Relaxed structures from a DFT study of Ta at the Σ11 (113)[1-10] symmetric tilt grain boundary in fcc Rh

They can include metastable forms and reference structures, such as a clean host or a free molecule. Learned potentials proposed many of the starting structures, and made any amorphous part.

A bicrystal and its third vector (Rh167Ta), relaxed in r2SCAN:
168
Lattice="9.4061 4.4566 0 0 8.9132 0 0 -0.0001 27.7688" pbc="T T T"
Rh 1.343 3.237 -0.001
Rh 4.029 3.239 0.001
Rh 6.718 3.24 0.002
Rh 0 7.696 0
Rh 2.685 7.696 0
Rh 5.373 7.697 0.002
Rh 8.062 7.695 0.001
Rh -0.001 1.212 1.267
Rh 1.343 5.67 1.267
Rh 4.028 5.669 1.266
Rh 6.716 5.67 1.268
Rh 2.686 10.126 1.267
Rh 5.375 10.127 1.268
Rh 8.063 10.125 1.266
Rh 2.686 3.652 2.325
Rh 5.373 3.653 2.326
Rh 1.343 8.108 2.328
Rh 4.031 8.106 2.325
Rh 6.718 8.11 2.326
Rh 9.405 8.109 2.325
Rh 8.06 12.563 2.325
Rh 1.343 1.631 3.505
Rh 2.687 6.085 3.509
Rh 5.379 6.088 3.51
Rh 8.061 6.086 3.505
Rh 4.03 10.542 3.505
Rh 6.712 10.544 3.51
Rh 9.404 10.542 3.509
Rh 1.343 4.052 4.647
Rh 4.029 4.053 4.645
Rh 6.719 4.052 4.644
Rh 0 8.509 4.646
Rh 2.685 8.509 4.645
Rh 5.373 8.509 4.643
Rh 8.062 8.51 4.645
Rh 0.001 2.029 5.789
Rh 2.684 2.029 5.789
Rh 1.343 6.483 5.792
Rh 4.029 6.485 5.79
Rh 6.718 6.484 5.788
Rh 5.374 10.941 5.788
Rh 8.062 10.942 5.79
Rh 2.687 4.459 6.941
Rh 5.375 4.462 6.935
Rh 8.063 4.46 6.934
Rh 1.343 8.919 6.942
Rh 4.028 8.916 6.934
Rh 6.716 8.918 6.935
Rh 9.404 8.915 6.941
Rh 1.343 2.441 8.091
Rh 4.049 2.432 8.058
Rh 2.688 6.89 8.085
Rh 5.374 6.889 8.083
Rh 8.042 6.888 8.058
Rh 6.717 11.345 8.083
Rh 9.403 11.347 8.085
Rh 0.003 0.416 9.23
Rh 1.343 4.866 9.236
Rh 4.028 4.868 9.234
Rh 6.716 4.869 9.233
Rh 2.682 9.329 9.23
Rh 5.375 9.326 9.233
Rh 8.063 9.325 9.234
Rh 0.007 2.834 10.375
Rh 2.678 2.834 10.375
Rh 5.37 2.84 10.368
Rh 1.343 7.263 10.361
Rh 4.035 7.318 10.354
Rh 6.722 7.297 10.368
Rh 8.056 11.774 10.354
Rh 8.066 5.273 11.548
Rh 4.025 9.73 11.548
Rh 1.343 0.814 11.57
Rh 2.687 5.265 11.566
Rh 5.373 5.272 11.557
Rh 6.718 9.728 11.557
Rh 9.404 9.722 11.566
Rh 4.034 3.235 12.616
Rh 6.747 3.25 12.613
Rh 0.002 7.704 12.613
Rh 2.683 7.704 12.613
Rh 5.344 7.707 12.613
Rh 8.057 7.692 12.616
Ta 1.343 3.241 12.662
Rh 1.343 5.694 13.89
Rh 4.029 5.673 13.886
Rh 6.708 5.684 13.886
Rh 9.371 5.674 13.881
Rh 2.721 10.13 13.881
Rh 5.384 10.141 13.886
Rh 8.063 10.13 13.886
Rh 1.343 3.286 15.168
Rh 4.028 3.256 15.161
Rh 6.725 3.252 15.156
Rh 0 7.71 15.167
Rh 2.685 7.71 15.167
Rh 5.366 7.708 15.156
Rh 8.064 7.713 15.161
Rh 1.343 0.821 16.21
Rh 2.69 5.27 16.225
Rh 5.376 5.272 16.215
Rh 8.065 5.275 16.22
Rh 4.026 9.732 16.22
Rh 6.716 9.728 16.215
Rh 9.402 9.727 16.225
Rh 2.697 2.827 17.425
Rh 5.377 2.837 17.395
Rh 1.343 7.292 17.404
Rh 4.03 7.293 17.403
Rh 6.714 7.293 17.395
Rh 9.395 7.283 17.424
Rh 8.061 11.75 17.403
Rh 1.343 4.867 18.542
Rh 4.032 4.87 18.539
Rh 6.716 4.87 18.541
Rh 9.405 4.867 18.539
Rh 2.687 9.323 18.539
Rh 5.376 9.327 18.541
Rh 8.059 9.326 18.539
Rh 1.343 2.435 19.689
Rh 4.033 2.437 19.688
Rh 2.688 6.893 19.686
Rh 5.373 6.894 19.686
Rh 8.059 6.894 19.688
Rh 9.404 11.349 19.686
Rh 6.718 11.351 19.686
Rh 2.687 4.461 20.834
Rh 5.375 4.462 20.833
Rh 8.061 4.461 20.832
Rh 1.343 8.917 20.832
Rh 4.031 8.918 20.832
Rh 6.717 8.919 20.833
Rh 9.404 8.917 20.834
Rh 0 2.029 21.98
Rh 2.686 2.029 21.98
Rh 1.343 6.486 21.977
Rh 4.031 6.486 21.979
Rh 6.719 6.487 21.976
Rh 5.372 10.944 21.976
Rh 8.061 10.943 21.979
Rh 1.343 4.055 23.123
Rh 4.03 4.054 23.124
Rh 6.717 4.054 23.123
Rh -0.001 8.51 23.123
Rh 2.686 8.51 23.123
Rh 5.374 8.511 23.123
Rh 8.062 8.511 23.124
Rh 1.343 1.632 24.261
Rh -0.001 6.087 24.262
Rh 2.686 6.087 24.262
Rh 5.375 6.086 24.263
Rh 8.06 6.087 24.262
Rh 4.031 10.544 24.261
Rh 6.717 10.543 24.263
Rh 2.687 3.653 25.444
Rh 5.374 3.652 25.444
Rh 1.343 8.109 25.442
Rh 4.031 8.109 25.443
Rh 6.717 8.109 25.444
Rh 9.405 8.109 25.444
Rh 8.06 12.565 25.443
Rh 1.343 5.671 26.501
Rh 4.031 5.671 26.501
Rh 6.717 5.671 26.502
Rh 9.404 5.67 26.501
Rh 2.687 10.127 26.501
Rh 5.374 10.127 26.502
Rh 8.061 10.127 26.501

A bicrystal and its third vector (Rh71Ta), relaxed in r2SCAN:
72
Lattice="4.0312 4.4566 -0.001 -4.0312 4.4566 -0.001 0 -0.0062 27.804" pbc="T T T"
Rh -1.344 3.237 0.001
Rh 1.344 3.237 0.001
Rh 0.001 7.694 0
Rh 0.002 1.21 1.265
Rh -1.344 5.667 1.263
Rh 1.344 5.668 1.267
Rh 0 3.649 2.327
Rh 2.688 3.649 2.326
Rh -2.687 3.652 2.329
Rh -1.348 1.627 3.509
Rh 1.344 1.628 3.506
Rh 0.005 6.084 3.507
Rh 1.344 4.048 4.644
Rh -1.343 4.05 4.646
Rh 0 8.507 4.645
Rh 0.002 2.026 5.791
Rh -1.345 6.482 5.789
Rh 1.344 6.481 5.789
Rh -2.687 4.464 6.94
Rh -0.002 4.454 6.938
Rh 2.691 4.454 6.938
Rh -1.361 2.424 8.066
Rh 1.344 2.439 8.089
Rh 0.018 6.881 8.065
Rh 0.009 0.414 9.242
Rh -1.352 4.87 9.24
Rh 1.344 4.872 9.239
Rh 0.021 2.861 10.362
Rh -1.364 7.317 10.36
Rh 1.344 7.27 10.369
Rh -2.687 5.264 11.574
Rh 0.001 5.273 11.571
Rh 2.687 5.273 11.571
Rh -1.316 3.231 12.637
Rh -0.027 7.688 12.636
Ta 1.344 3.231 12.674
Rh -0.029 1.192 13.9
Rh -1.314 5.649 13.898
Rh 1.344 5.685 13.912
Rh -1.334 3.24 15.196
Rh 1.344 3.27 15.189
Rh -0.01 7.697 15.195
Rh -2.687 5.264 16.234
Rh -0.006 5.261 16.255
Rh 2.694 5.261 16.255
Rh 1.344 7.278 17.425
Rh -0.006 2.814 17.456
Rh -1.337 7.271 17.454
Rh 0.003 0.397 18.572
Rh -1.346 4.853 18.57
Rh 1.344 4.853 18.575
Rh -1.345 2.422 19.722
Rh 1.344 2.421 19.722
Rh 0.001 6.878 19.721
Rh -2.687 4.447 20.867
Rh -0.001 4.446 20.866
Rh 2.688 4.446 20.866
Rh 0 2.014 22.016
Rh -1.343 6.471 22.014
Rh 1.344 6.473 22.007
Rh -1.343 4.039 23.158
Rh 1.344 4.039 23.155
Rh 0 8.496 23.157
Rh -1.345 1.615 24.299
Rh 1.344 1.616 24.296
Rh 0.002 6.072 24.298
Rh -2.687 3.639 25.478
Rh 0 3.638 25.478
Rh 2.688 3.638 25.477
Rh 0 1.2 26.538
Rh -1.343 5.657 26.536
Rh 1.344 5.657 26.537

A bicrystal and its third vector (Rh23Ta), relaxed in r2SCAN:
24
Lattice="2.6874 0 0.0002 1.3437 4.4566 -0.0022 0.0017 -0.0141 27.8944" pbc="T T T"
Rh 1.342 3.237 -0.001
Rh 2.686 1.209 1.261
Rh 2.686 3.651 2.322
Rh 1.342 1.63 3.506
Rh 1.342 4.051 4.636
Rh 2.686 2.026 5.783
Rh 1.342 -0.001 6.937
Rh 1.342 2.425 8.05
Rh 2.686 0.422 9.248
Rh 2.686 2.86 10.377
Rh 1.343 0.826 11.566
Ta 1.341 3.234 12.723
Rh 2.688 1.2 13.984
Rh 1.345 3.263 15.264
Rh 1.345 0.804 16.332
Rh 2.689 2.795 17.549
Rh 2.689 0.382 18.657
Rh 1.346 2.407 19.813
Rh 2.689 4.431 20.956
Rh 2.689 2.003 22.098
Rh 1.345 4.028 23.245
Rh 1.345 1.602 24.386
Rh 2.689 3.625 25.563
Rh 2.689 1.186 26.624
